Relaxed surfaces of CaZnBa (P4/nmm)

Miller indices refer to the conventional cell with roughly a = 3.9 Å, c = 14.1 Å. A slab's termination, or an adsorbate's site, needn't be the most stable one. Unless it was free, the lattice is the bulk crystal's, which may come from another functional.

A (001) slab (2 Ba, 2 Ca and 2 Zn atoms), relaxed in RPBE:
6
Lattice="3.9217 0 0 0 3.9217 0 0 0 26.1429" pbc="T T F"
Ba 0.98 0.98 7.806
Zn 2.941 2.941 9.879
Ca 0.98 0.98 11.587
Ca 2.941 2.941 14.556
Zn 0.98 0.98 16.264
Ba 2.941 2.941 18.337

A (001) slab with N added as an adsorbate (4 Ba, 4 Ca, 1 N and 4 Zn atoms), relaxed in RPBE with the first 8 atoms held:
13
Lattice="3.9217 3.9217 0 -3.9217 3.9217 0 0 0 26.1429" pbc="T T F"
Ba 0.98 0.98 6.556
Ba 0.98 4.902 6.556
Zn -0.98 2.941 8.629
Zn 2.941 2.941 8.629
Ca 0.98 0.98 10.337
Ca 0.98 4.902 10.337
Ca -0.98 2.941 13.306
Ca 2.941 2.941 13.306
Zn 0.981 4.902 15.002
Zn 0.979 0.981 15.165
N -2.929 4.907 17.109
Ba -0.987 2.94 17.37
Ba 2.935 2.94 17.374
